Relaxed point defects in Nd3BiO6 (Ia-3)

Each is one defect in a periodic cell, named by the atoms that it adds and removes. Nearby atoms may have rearranged, and its site needn't be the most stable one. Unless it was free, the lattice is the bulk crystal's, which may come from another functional.

O in place of one Bi atom (Bi7Nd24O49, charge -2, atomic moments summing to 0.9 μB), loosely relaxed in r2SCAN:
80
Lattice="0 0 -11.1305 0 11.1305 0 11.1305 0 0" pbc="T T T"
Nd 8.347 0.326 -11.122
Nd 2.717 5.189 -11.099
Nd 8.407 5.887 -11.11
Nd 2.836 10.776 -11.128
Nd 5.531 2.783 -10.787
Nd 0.031 8.328 -10.78
O 4.149 1.162 -10.136
O 0.877 4.186 -10.078
O 9.451 9.743 -9.952
O 7.345 4.193 -9.9
O 4.465 4.641 -9.858
O 1.711 6.96 -9.914
O 9.923 1.632 -9.808
O 6.828 7.211 -9.809
O 4.328 9.351 -9.789
O 9.831 6.784 -9.455
O 1.317 9.951 -9.535
O 6.964 1.224 -9.45
Nd 5.221 0.015 -8.382
Bi 8.341 2.775 -8.38
Nd 5.891 5.555 -8.391
Bi 8.367 8.316 -8.364
Nd 0.4 5.498 -8.327
Bi 2.794 8.345 -8.338
Nd 10.784 11.096 -8.34
O 2.522 4.571 -7.474
O 4.283 6.869 -7.286
O 6.92 9.881 -7.26
O 9.785 4.31 -7.209
O 1.142 0.948 -6.958
O 6.756 3.905 -6.913
O 1.229 7.248 -6.859
O 9.896 9.424 -6.904
O 9.379 1.285 -6.776
O 7.274 6.906 -6.782
O 3.898 9.738 -6.776
O 4.615 1.378 -6.716
O 1.454 4.223 -6.503
Nd 11.051 2.644 -5.908
Nd 5.592 8.345 -5.948
Nd 2.822 0.351 -5.627
Nd 8.341 5.187 -5.596
Nd 2.838 5.941 -5.606
Nd 8.311 10.743 -5.58
Nd 5.559 2.756 -5.243
Nd 0.017 8.348 -5.22
O 9.467 6.884 -4.365
O 1.674 9.794 -4.354
O 7.206 1.316 -4.34
O 3.831 4.165 -4.32
O 4.432 7.147 -4.254
O 9.884 3.85 -4.226
O 6.771 9.443 -4.194
O 1.251 1.715 -4.145
O 6.913 4.344 -3.884
O 1.35 6.801 -3.868
O 9.774 9.901 -3.889
O 4.178 1.263 -3.758
Bi 2.774 2.764 -2.804
Bi 8.335 2.764 -2.796
Nd 5.203 5.527 -2.777
Nd 10.783 5.536 -2.839
Bi 2.793 8.339 -2.803
Bi 8.347 8.32 -2.78
Nd 0.371 11.094 -2.794
Nd 5.913 11.12 -2.744
O 1.372 4.243 -1.853
O 9.772 1.141 -1.698
O 6.912 6.724 -1.654
O 4.248 9.869 -1.668
O 4.26 3.769 -1.451
O 9.944 7.196 -1.364
O 1.238 9.41 -1.403
O 1.731 1.348 -1.273
O 6.795 1.653 -1.342
O 9.467 4.199 -1.269
O 3.857 6.872 -1.269
O 7.225 9.745 -1.207
Nd 11.11 2.757 -0.383
Nd 5.544 8.278 -0.349

O in place of one Bi atom (Bi7Nd24O49, charge -4, atomic moments summing to 0.9 μB), loosely relaxed in r2SCAN:
80
Lattice="0 0 -11.1305 0 11.1305 0 11.1305 0 0" pbc="T T T"
Nd 2.842 10.78 -11.119
Nd 5.552 2.801 -10.794
Nd 0.076 8.285 -10.811
O 4.116 1.214 -10.14
O 0.93 4.184 -10.078
O 9.539 9.743 -10.03
O 7.37 4.172 -9.924
O 1.723 6.911 -9.943
O 4.452 9.454 -9.876
O 9.989 1.584 -9.84
O 4.417 4.629 -9.789
O 6.804 7.145 -9.839
O 6.975 1.177 -9.481
O 1.422 9.861 -9.476
O 9.807 6.798 -9.441
Nd 5.256 0.017 -8.42
Bi 8.408 2.714 -8.361
Nd 5.944 5.495 -8.38
Bi 2.91 8.253 -8.38
Bi 8.356 8.334 -8.424
Nd 0.433 5.507 -8.31
Nd 10.832 11.067 -8.345
O 9.826 4.207 -7.389
O 6.922 9.883 -7.21
O 4.294 6.658 -7.137
O 1.22 0.937 -7.024
O 1.4 7.427 -7.002
O 9.901 9.342 -6.958
O 6.866 3.857 -6.933
O 1.761 4.195 -6.9
O 9.478 1.271 -6.807
O 4.607 1.408 -6.783
O 7.346 6.89 -6.84
O 3.956 9.671 -6.821
Nd 0.171 2.791 -6.012
Nd 5.618 8.276 -5.93
Nd 2.869 0.301 -5.661
Nd 8.54 5.192 -5.637
Nd 2.611 5.814 -5.583
Nd 8.38 10.739 -5.594
O 0.003 5.722 -5.369
Nd 5.596 2.742 -5.268
Nd 11.115 8.168 -5.27
O 7.249 1.288 -4.362
O 3.879 4.186 -4.362
O 1.722 9.716 -4.379
O 1.315 1.676 -4.218
O 9.821 3.597 -4.236
O 9.161 6.989 -4.197
O 4.323 7.26 -4.22
O 6.84 9.383 -4.172
O 6.944 4.406 -4.016
O 9.866 9.87 -3.99
O 4.28 1.171 -3.89
O 1.444 6.93 -3.675
Nd 10.813 5.465 -2.97
Nd 5.251 5.551 -2.864
Nd 0.392 11.117 -2.863
Bi 2.858 2.716 -2.8
Bi 8.324 2.775 -2.826
Bi 2.815 8.373 -2.83
Nd 5.938 11.105 -2.764
Bi 8.434 8.355 -2.716
O 1.363 4.256 -1.879
O 9.745 1.151 -1.778
O 6.971 6.757 -1.704
O 4.205 9.871 -1.729
O 4.424 3.919 -1.437
O 10.04 7.106 -1.36
O 1.258 9.404 -1.426
O 6.725 1.588 -1.321
O 9.476 4.192 -1.314
O 3.835 6.927 -1.336
O 1.631 1.269 -1.22
O 7.076 9.811 -1.069
Nd 11.127 2.773 -0.408
Nd 5.561 8.27 -0.358
Nd 8.341 0.333 -0.023
Nd 2.745 5.182 -0.044
Nd 8.438 5.864 -0.019

Nd in place of one O atom (Bi8Nd25O47, charge +1), loosely relaxed in r2SCAN:
80
Lattice="0 0 -11.1305 0 11.1305 0 11.1305 0 0" pbc="T T T"
Nd 8.314 0.333 -11.103
Nd 2.779 5.233 -11.083
Nd 0.013 8.325 -10.777
O 4.133 1.357 -9.986
O 7.132 4.317 -9.989
O 1.689 6.925 -9.86
O 4.298 9.359 -9.872
O 9.43 9.762 -9.892
O 9.809 1.714 -9.757
O 1.107 4.013 -9.808
O 6.888 7.424 -9.825
O 4.322 4.527 -9.518
O 9.823 6.745 -9.495
O 1.314 9.851 -9.468
O 6.805 1.347 -9.345
Bi 2.169 2.11 -8.795
Nd 5.328 10.75 -8.455
Nd 5.967 5.868 -8.433
Nd 10.789 11.116 -8.38
Nd 5.089 2.775 -8.266
Bi 8.476 2.782 -8.344
Nd 0.338 5.538 -8.272
Bi 2.692 8.299 -8.33
Bi 8.497 8.329 -8.317
O 7.002 9.819 -7.257
O 9.712 4.363 -7.181
O 4.221 6.815 -7.241
O 1.191 1.025 -6.972
O 9.387 1.383 -6.857
O 6.493 3.956 -6.852
O 1.214 7.276 -6.911
O 9.982 9.503 -6.891
O 4.003 9.814 -6.764
O 7.221 6.891 -6.735
O 1.443 4.31 -6.583
Nd 5.569 8.333 -5.857
Nd 11.125 2.778 -5.839
Nd 2.773 5.877 -5.58
Nd 8.365 10.784 -5.58
Nd 2.813 0.299 -5.52
Nd 8.309 5.226 -5.525
Nd 0.022 8.356 -5.199
Nd 5.627 2.808 -4.9
O 9.451 6.907 -4.359
O 7.306 1.314 -4.303
O 3.937 4.281 -4.328
O 1.706 9.773 -4.321
O 1.214 1.673 -4.155
O 9.904 3.896 -4.185
O 4.323 7.297 -4.192
O 6.832 9.438 -4.226
O 4.245 1.219 -3.879
O 1.344 6.768 -3.908
O 9.81 9.927 -3.913
O 6.973 4.343 -3.767
Bi 2.7 2.802 -2.783
Bi 8.476 2.753 -2.775
Nd 5.195 5.647 -2.792
Nd 10.811 5.559 -2.786
Bi 2.761 8.331 -2.761
Bi 8.403 8.351 -2.79
Nd 0.359 11.114 -2.761
Nd 5.937 11.064 -2.807
O 6.937 6.797 -1.69
O 4.215 9.905 -1.702
O 9.817 1.132 -1.554
O 1.328 4.324 -1.643
O 6.837 1.597 -1.399
O 4.315 3.981 -1.403
O 9.962 7.219 -1.366
O 1.721 1.362 -1.252
O 1.211 9.494 -1.306
O 9.468 4.191 -1.203
O 3.897 6.9 -1.205
O 7.246 9.803 -1.219
Nd 5.576 8.351 -0.426
Nd 0.028 2.751 -0.32
Nd 5.698 2.917 -0.013
Nd 8.387 5.93 -0.031
Nd 2.763 10.781 0

Nd in place of one O atom (Bi8Nd25O47, charge +3), loosely relaxed in r2SCAN:
80
Lattice="0 0 -11.1305 0 11.1305 0 11.1305 0 0" pbc="T T T"
Nd 8.354 0.323 -11.118
Nd 2.776 5.239 -11.052
Nd 11.128 8.345 -10.803
O 6.966 4.266 -9.975
O 4.234 1.22 -9.943
O 1.078 4.162 -9.889
O 9.438 9.756 -9.866
O 1.739 7.024 -9.801
O 6.873 7.436 -9.81
O 4.235 9.193 -9.846
O 9.922 1.714 -9.736
O 9.812 6.719 -9.572
O 1.306 9.988 -9.551
O 6.937 1.262 -9.354
O 4.245 4.305 -9.399
Nd 5.366 10.644 -8.61
Bi 8.62 2.763 -8.375
Nd 5.879 5.917 -8.43
Nd 10.817 11.094 -8.351
Bi 2.305 2.453 -8.254
Nd 5.389 2.767 -8.329
Nd 0.274 5.572 -8.331
Bi 8.501 8.316 -8.316
Bi 2.604 8.371 -8.31
O 4.132 6.942 -7.314
O 7.064 9.8 -7.315
O 9.728 4.361 -7.147
O 1.253 1.002 -6.925
O 1.161 7.169 -6.884
O 10.015 9.508 -6.89
O 9.415 1.403 -6.849
O 6.432 3.983 -6.787
O 1.566 4.068 -6.838
O 7.142 6.871 -6.753
O 4.181 10.1 -6.75
Nd 5.567 8.387 -5.877
Nd 11.074 2.768 -5.799
Nd 2.779 5.88 -5.621
Nd 8.372 10.758 -5.577
Nd 8.267 5.231 -5.516
Nd 2.78 0.261 -5.402
Nd 0 8.324 -5.192
Nd 5.618 2.871 -4.867
O 7.284 1.313 -4.368
O 9.41 6.913 -4.352
O 3.856 4.274 -4.302
O 4.298 7.262 -4.28
O 6.831 9.439 -4.253
O 1.68 9.75 -4.318
O 9.903 3.941 -4.2
O 1.173 1.679 -4.118
O 1.339 6.726 -3.952
O 4.265 1.223 -3.906
O 9.803 9.925 -3.898
O 6.924 4.322 -3.728
Bi 8.498 2.734 -2.766
Bi 2.678 2.825 -2.76
Nd 10.792 5.576 -2.785
Nd 5.15 5.67 -2.791
Bi 2.746 8.314 -2.763
Bi 8.397 8.344 -2.782
Nd 5.961 11.06 -2.834
Nd 0.333 11.103 -2.726
O 1.351 4.353 -1.672
O 6.912 6.793 -1.698
O 4.217 9.897 -1.727
O 9.831 1.17 -1.557
O 6.869 1.61 -1.441
O 4.293 3.99 -1.389
O 9.919 7.225 -1.364
O 1.227 9.449 -1.342
O 1.712 1.369 -1.184
O 9.441 4.171 -1.213
O 3.869 6.902 -1.217
O 7.232 9.818 -1.2
Nd 5.572 8.333 -0.457
Nd 0.054 2.812 -0.313
Nd 5.604 2.802 -0.088
Nd 8.329 5.891 -0.034
Nd 2.798 10.791 -0.032

Nd in place of one O atom (Bi8Nd25O47, charge +5), loosely relaxed in r2SCAN:
80
Lattice="0 0 -11.1305 0 11.1305 0 11.1305 0 0" pbc="T T T"
Nd 2.797 5.259 -11.097
Nd 11.087 8.313 -10.825
O 4.194 1.235 -9.874
O 6.819 4.192 -9.947
O 4.18 9.151 -9.852
O 1.71 6.953 -9.797
O 6.87 7.45 -9.779
O 9.441 9.728 -9.84
O 10.006 1.682 -9.704
O 1.245 3.758 -9.632
O 9.827 6.625 -9.599
O 1.289 9.941 -9.583
O 6.981 1.176 -9.413
O 4.151 4.337 -9.356
Nd 5.42 10.598 -8.682
Nd 5.672 2.817 -8.458
Nd 5.804 5.987 -8.4
Bi 8.755 2.714 -8.33
Nd 0.286 5.602 -8.315
Bi 8.516 8.299 -8.281
Bi 2.572 8.389 -8.341
Nd 10.864 11.053 -8.331
Bi 2.52 2.864 -8.235
O 4.104 7.018 -7.287
O 7.101 9.779 -7.324
O 1.362 1.252 -7.195
O 9.769 4.341 -7.173
O 1.086 7.161 -6.879
O 10.034 9.525 -6.858
O 9.498 1.397 -6.815
O 6.398 3.994 -6.75
O 1.662 4.187 -6.776
O 4.253 10.267 -6.786
O 7.093 6.871 -6.722
Nd 5.559 8.449 -5.874
Nd 11.123 2.799 -5.799
Nd 2.779 5.978 -5.562
Nd 8.382 10.763 -5.554
Nd 2.707 0.255 -5.452
Nd 8.269 5.241 -5.512
Nd 11.09 8.306 -5.16
Nd 5.623 2.889 -4.859
O 7.262 1.32 -4.374
O 1.682 9.743 -4.359
O 3.861 4.3 -4.348
O 9.394 6.887 -4.338
O 4.315 7.307 -4.252
O 6.828 9.468 -4.26
O 1.134 1.61 -4.195
O 9.911 3.94 -4.205
O 4.173 1.254 -3.945
O 1.328 6.748 -3.882
O 9.782 9.901 -3.863
O 6.933 4.309 -3.723
Nd 5.919 11.045 -2.856
Bi 8.486 2.72 -2.788
Bi 2.626 2.853 -2.83
Nd 10.761 5.578 -2.751
Nd 5.161 5.678 -2.813
Bi 2.74 8.326 -2.752
Bi 8.361 8.327 -2.772
Nd 0.324 11.08 -2.741
O 6.881 6.769 -1.663
O 4.212 9.908 -1.693
O 9.86 1.17 -1.542
O 6.851 1.582 -1.466
O 4.227 3.952 -1.465
O 1.294 4.386 -1.536
O 9.85 7.203 -1.345
O 1.211 9.444 -1.339
O 1.747 1.389 -1.228
O 9.427 4.146 -1.181
O 3.87 6.872 -1.216
O 7.21 9.813 -1.217
Nd 5.567 8.323 -0.454
Nd 0.029 2.759 -0.358
Nd 5.477 2.696 -0.181
Nd 8.368 0.276 -0.005
Nd 8.285 5.847 -0.025
Nd 2.78 10.778 -0.039

Nd in place of one O atom (Bi8Nd25O47, charge -1, atomic moments summing to 1.2 μB), relaxed in r2SCAN:
80
Lattice="0 0 -11.1305 0 11.1305 0 11.1305 0 0" pbc="T T T"
Nd 8.353 0.273 -11.102
Nd 8.388 5.896 -11.103
Nd 2.834 5.192 -11.011
Nd 0.003 8.317 -10.76
O 4.267 1.283 -10.273
O 1.155 4.142 -9.942
O 7.081 4.241 -9.871
O 6.836 7.346 -9.857
O 9.441 9.703 -9.887
O 9.958 1.465 -9.825
O 1.783 6.988 -9.787
O 4.255 9.272 -9.834
O 6.877 1.078 -9.57
O 4.405 4.332 -9.499
O 9.831 6.773 -9.492
O 1.271 9.897 -9.53
Bi 8.888 3.246 -8.734
Bi 2.618 1.972 -8.501
Nd 5.251 10.778 -8.535
Nd 5.782 5.918 -8.398
Nd 10.801 0.002 -8.297
Nd 5.808 2.713 -8.291
Nd 0.327 5.476 -8.327
Bi 8.45 8.337 -8.318
Bi 2.584 8.38 -8.279
O 4.106 6.94 -7.254
O 6.968 9.84 -7.31
O 9.745 4.513 -7
O 1.294 1.01 -6.91
O 1.136 7.256 -6.9
O 9.918 9.435 -6.907
O 9.631 1.298 -6.682
O 6.242 4.249 -6.723
O 1.51 4.279 -6.657
O 7.172 6.94 -6.749
O 4.097 9.937 -6.668
Nd 0.002 2.795 -5.81
Nd 5.57 8.386 -5.849
Nd 2.723 5.874 -5.601
Nd 8.345 10.866 -5.645
Nd 8.224 5.247 -5.512
Nd 2.797 0.243 -5.425
Nd 11.076 8.33 -5.196
Nd 5.562 2.84 -4.92
O 7.227 1.304 -4.332
O 3.824 4.275 -4.276
O 9.376 6.92 -4.322
O 1.644 9.75 -4.328
O 9.895 3.939 -4.181
O 4.293 7.308 -4.205
O 6.833 9.407 -4.198
O 1.204 1.692 -4.098
O 4.242 1.205 -3.887
O 1.29 6.752 -3.94
O 9.765 9.947 -3.926
O 6.896 4.32 -3.754
Bi 8.478 2.724 -2.787
Nd 10.778 5.549 -2.778
Nd 5.156 5.653 -2.798
Bi 2.729 8.315 -2.754
Bi 8.372 8.36 -2.78
Nd 5.935 11.066 -2.817
Nd 0.3 0.001 -2.747
Bi 2.661 2.805 -2.721
O 1.344 4.338 -1.696
O 6.916 6.781 -1.695
O 4.165 9.886 -1.732
O 9.799 1.191 -1.627
O 6.876 1.591 -1.469
O 4.31 4.011 -1.403
O 9.94 7.175 -1.322
O 1.159 9.484 -1.336
O 1.636 1.36 -1.181
O 9.402 4.173 -1.238
O 3.864 6.91 -1.219
O 7.183 9.78 -1.218
Nd 5.553 8.33 -0.427
Nd 11.12 2.823 -0.228
Nd 5.63 2.82 -0.09
Nd 2.736 10.804 -0.014

Nd in place of one O atom (Bi8Nd25O47, charge -3, atomic moments summing to 1.1 μB), loosely relaxed in r2SCAN:
80
Lattice="0 0 -11.1305 0 11.1305 0 11.1305 0 0" pbc="T T T"
Nd 8.296 0.239 -11.066
Nd 8.394 5.8 -11.117
Nd 2.846 5.231 -11.022
Nd 0.027 8.276 -10.797
O 4.123 1.256 -10.046
O 9.654 9.772 -9.998
O 7.041 4.159 -9.925
O 6.784 7.081 -9.911
O 4.161 9.214 -9.882
O 9.865 1.481 -9.829
O 1.28 4.043 -9.796
O 1.754 6.945 -9.818
O 9.891 6.671 -9.704
O 6.792 1.155 -9.618
O 4.338 4.326 -9.529
O 1.339 9.897 -9.52
Bi 8.804 3.193 -8.684
Bi 8.043 8.702 -8.735
Bi 2.423 2.239 -8.626
Nd 5.394 10.674 -8.606
Nd 10.852 0.015 -8.321
Nd 0.243 5.519 -8.34
Nd 5.821 5.803 -8.31
Bi 2.619 8.375 -8.298
Nd 5.607 2.681 -8.219
O 4.097 6.883 -7.256
O 6.939 9.963 -7.053
O 1.351 1.049 -6.96
O 9.729 4.531 -6.965
O 1.125 7.192 -6.886
O 10.082 9.641 -6.802
O 3.989 9.903 -6.802
O 9.627 1.372 -6.742
O 1.506 4.239 -6.707
O 6.306 4.22 -6.629
O 7 6.927 -6.617
Nd 11.113 2.803 -5.818
Nd 5.538 8.416 -5.829
Nd 2.72 5.857 -5.63
Nd 8.448 10.856 -5.598
Nd 2.817 0.274 -5.472
Nd 8.205 5.301 -5.505
Nd 11.092 8.352 -5.236
Nd 5.599 2.871 -4.865
O 9.473 6.896 -4.359
O 7.285 1.346 -4.315
O 3.83 4.281 -4.282
O 1.7 9.761 -4.333
O 4.292 7.292 -4.197
O 6.819 9.446 -4.2
O 1.197 1.661 -4.132
O 9.911 3.899 -4.144
O 4.23 1.221 -3.863
O 1.354 6.743 -3.902
O 9.799 9.913 -3.837
O 6.922 4.371 -3.707
Nd 10.8 5.555 -2.784
Nd 5.166 5.664 -2.777
Bi 2.758 8.318 -2.759
Bi 8.368 8.321 -2.794
Nd 5.952 11.068 -2.829
Nd 0.331 -0.001 -2.739
Bi 8.487 2.722 -2.749
Bi 2.659 2.834 -2.735
O 6.916 6.776 -1.691
O 4.222 9.91 -1.707
O 9.821 1.201 -1.625
O 1.347 4.361 -1.607
O 6.842 1.569 -1.444
O 4.294 3.972 -1.421
O 9.929 7.2 -1.396
O 1.21 9.481 -1.351
O 7.267 9.75 -1.312
O 1.68 1.375 -1.199
O 9.503 4.155 -1.232
O 3.897 6.924 -1.198
Nd 5.632 8.352 -0.371
Nd -0.001 2.784 -0.182
Nd 5.581 2.756 -0.002
Nd 2.75 10.774 -0.005

Nd in place of one O atom (Bi8Nd25O47, charge +2, atomic moments summing to 0.4 μB), loosely relaxed in r2SCAN:
80
Lattice="0 0 -11.1305 0 11.1305 0 11.1305 0 0" pbc="T T T"
Nd 8.322 0.333 -11.108
Nd 2.787 5.242 -11.081
Nd 0.007 8.326 -10.784
O 7.097 4.305 -9.983
O 4.103 1.306 -9.922
O 4.3 9.315 -9.885
O 9.424 9.757 -9.885
O 9.794 1.732 -9.752
O 1.145 4.003 -9.785
O 1.712 6.943 -9.839
O 6.897 7.44 -9.821
O 4.315 4.472 -9.491
O 9.836 6.725 -9.52
O 1.312 9.882 -9.488
O 6.773 1.36 -9.327
Bi 2.126 2.142 -8.806
Nd 5.358 10.7 -8.518
Nd 5.956 5.893 -8.434
Nd 10.777 11.115 -8.378
Bi 8.471 2.783 -8.339
Nd 0.336 5.54 -8.266
Bi 2.659 8.322 -8.329
Bi 8.521 8.31 -8.312
Nd 5.062 2.796 -8.237
O 4.203 6.857 -7.265
O 7.032 9.806 -7.29
O 9.704 4.365 -7.18
O 1.227 1.023 -6.995
O 9.395 1.386 -6.858
O 1.204 7.267 -6.911
O 9.997 9.506 -6.888
O 6.446 3.965 -6.832
O 4.069 9.949 -6.774
O 7.198 6.887 -6.73
O 1.456 4.29 -6.6
Nd 5.567 8.357 -5.865
Nd 11.122 2.779 -5.836
Nd 2.775 5.877 -5.59
Nd 8.378 10.775 -5.58
Nd 2.779 0.29 -5.467
Nd 8.308 5.234 -5.52
Nd 0.018 8.348 -5.196
Nd 5.652 2.835 -4.877
O 9.452 6.902 -4.359
O 7.31 1.313 -4.317
O 3.939 4.284 -4.327
O 1.704 9.773 -4.325
O 9.908 3.903 -4.187
O 4.325 7.301 -4.204
O 6.834 9.444 -4.24
O 1.2 1.663 -4.149
O 4.251 1.229 -3.899
O 1.352 6.762 -3.914
O 9.812 9.923 -3.91
O 6.973 4.329 -3.747
Bi 2.692 2.813 -2.777
Bi 8.495 2.752 -2.775
Nd 5.19 5.648 -2.79
Nd 10.816 5.562 -2.785
Bi 2.768 8.317 -2.767
Bi 8.405 8.345 -2.79
Nd 5.946 11.064 -2.818
Nd 0.347 11.107 -2.749
O 6.937 6.79 -1.697
O 4.222 9.902 -1.712
O 1.335 4.334 -1.621
O 9.826 1.134 -1.538
O 6.841 1.601 -1.4
O 4.313 3.968 -1.391
O 9.954 7.218 -1.369
O 1.211 9.483 -1.314
O 1.731 1.367 -1.247
O 9.474 4.183 -1.205
O 3.894 6.893 -1.212
O 7.251 9.809 -1.223
Nd 5.588 8.342 -0.447
Nd 0.028 2.752 -0.317
Nd 5.681 2.878 -0.009
Nd 8.378 5.915 -0.035
Nd 2.766 10.765 -0.026

Nd in place of one O atom (Bi8Nd25O47, charge +4, atomic moments summing to 0.5 μB), loosely relaxed in r2SCAN:
80
Lattice="0 0 -11.1305 0 11.1305 0 11.1305 0 0" pbc="T T T"
Nd 8.371 0.289 -11.126
Nd 2.78 5.249 -11.079
Nd 11.106 8.326 -10.815
O 6.864 4.233 -9.953
O 4.235 1.218 -9.922
O 9.45 9.74 -9.853
O 1.713 6.975 -9.806
O 6.863 7.427 -9.792
O 4.218 9.181 -9.844
O 10.021 1.683 -9.712
O 1.158 3.947 -9.74
O 9.813 6.667 -9.582
O 1.306 9.967 -9.566
O 7.001 1.208 -9.375
O 4.166 4.278 -9.347
Nd 5.37 10.637 -8.624
Bi 8.735 2.743 -8.365
Nd 5.604 2.779 -8.388
Nd 5.836 5.943 -8.407
Bi 2.418 2.742 -8.32
Nd 0.279 5.608 -8.32
Bi 8.492 8.306 -8.298
Bi 2.596 8.382 -8.318
Nd 10.848 11.051 -8.322
O 4.115 6.961 -7.293
O 7.064 9.794 -7.312
O 9.774 4.352 -7.155
O 1.316 1.168 -7.098
O 1.121 7.178 -6.874
O 10.005 9.507 -6.864
O 9.46 1.407 -6.831
O 6.47 4.005 -6.769
O 1.638 4.137 -6.825
O 4.154 10.107 -6.782
O 7.122 6.876 -6.744
Nd 5.555 8.409 -5.87
Nd 11.116 2.784 -5.801
Nd 2.775 5.93 -5.584
Nd 8.369 10.767 -5.561
Nd 2.742 0.277 -5.452
Nd 8.274 5.235 -5.516
Nd 11.108 8.323 -5.165
Nd 5.597 2.876 -4.886
O 7.253 1.32 -4.373
O 3.851 4.283 -4.319
O 9.401 6.904 -4.339
O 4.307 7.273 -4.263
O 6.821 9.462 -4.257
O 1.68 9.763 -4.345
O 1.159 1.644 -4.161
O 9.914 3.941 -4.202
O 4.202 1.247 -3.903
O 1.329 6.742 -3.911
O 9.785 9.916 -3.872
O 6.928 4.316 -3.745
Bi 8.474 2.73 -2.797
Bi 2.657 2.836 -2.8
Nd 10.769 5.585 -2.761
Nd 5.162 5.666 -2.805
Bi 2.744 8.324 -2.76
Bi 8.374 8.333 -2.774
Nd 5.929 11.056 -2.84
Nd 0.334 11.092 -2.736
O 6.892 6.777 -1.675
O 4.212 9.897 -1.707
O 9.845 1.172 -1.554
O 1.314 4.386 -1.584
O 6.863 1.59 -1.45
O 4.255 3.973 -1.423
O 9.873 7.218 -1.348
O 1.223 9.443 -1.34
O 1.727 1.38 -1.196
O 9.422 4.162 -1.201
O 3.865 6.884 -1.216
O 7.219 9.817 -1.207
Nd 0.026 2.79 -0.364
Nd 5.569 8.327 -0.45
Nd 5.536 2.743 -0.138
Nd 8.295 5.863 -0.025
Nd 2.798 10.783 -0.038

Nd in place of one O atom (Bi8Nd25O47, charge -2, atomic moments summing to 0.5 μB), loosely relaxed in r2SCAN:
80
Lattice="0 0 -11.1305 0 11.1305 0 11.1305 0 0" pbc="T T T"
Nd 8.352 0.266 -11.104
Nd 8.399 5.893 -11.093
Nd 2.73 10.823 -11.089
Nd 2.826 5.193 -11.009
Nd 0.009 8.29 -10.76
O 4.306 1.353 -10.389
O 1.074 4.222 -10
O 7.099 4.265 -9.862
O 6.845 7.368 -9.859
O 4.261 9.271 -9.867
O 9.439 9.692 -9.906
O 9.968 1.428 -9.849
O 1.773 6.971 -9.784
O 6.86 1.08 -9.587
O 4.445 4.448 -9.568
O 9.815 6.781 -9.456
O 1.234 9.806 -9.51
Bi 8.854 3.21 -8.708
Nd 5.268 10.745 -8.556
Bi 2.681 1.773 -8.496
Nd 5.803 5.928 -8.395
Nd 10.827 -0.001 -8.302
Nd 5.721 2.729 -8.331
Nd 0.32 5.475 -8.306
Bi 2.594 8.384 -8.278
Bi 8.457 8.352 -8.32
O 6.967 9.857 -7.26
O 4.136 6.913 -7.213
O 9.709 4.497 -7.009
O 1.151 7.304 -6.897
O 9.919 9.444 -6.897
O 1.23 0.985 -6.834
O 7.212 6.951 -6.75
O 9.606 1.306 -6.716
O 6.245 4.257 -6.732
O 4.109 9.861 -6.654
O 1.408 4.388 -6.547
Nd 0.009 2.782 -5.814
Nd 5.594 8.369 -5.83
Nd 2.726 5.902 -5.575
Nd 8.353 10.873 -5.642
Nd 2.817 0.218 -5.467
Nd 8.218 5.241 -5.514
Nd 11.079 8.341 -5.188
Nd 5.556 2.851 -4.931
O 7.235 1.323 -4.339
O 3.82 4.271 -4.276
O 9.394 6.91 -4.329
O 1.639 9.761 -4.319
O 9.886 3.927 -4.186
O 4.306 7.32 -4.178
O 6.84 9.418 -4.181
O 1.213 1.699 -4.083
O 4.265 1.181 -3.941
O 1.289 6.78 -3.911
O 9.765 9.939 -3.905
O 6.881 4.334 -3.766
Bi 8.475 2.714 -2.797
Nd 10.779 5.537 -2.792
Nd 5.157 5.656 -2.802
Bi 8.377 8.358 -2.771
Nd 5.927 11.07 -2.819
Nd 0.317 0.009 -2.743
Bi 2.673 2.785 -2.704
Bi 2.729 8.34 -2.727
O 9.782 1.191 -1.658
O 1.346 4.307 -1.739
O 6.916 6.76 -1.677
O 4.177 9.897 -1.722
O 6.884 1.573 -1.48
O 4.306 4.028 -1.423
O 9.938 7.159 -1.328
O 1.163 9.487 -1.319
O 1.611 1.348 -1.169
O 9.403 4.18 -1.242
O 3.856 6.917 -1.214
O 7.204 9.762 -1.23
Nd 5.554 8.327 -0.436
Nd 11.107 2.82 -0.22
Nd 5.676 2.873 -0.123
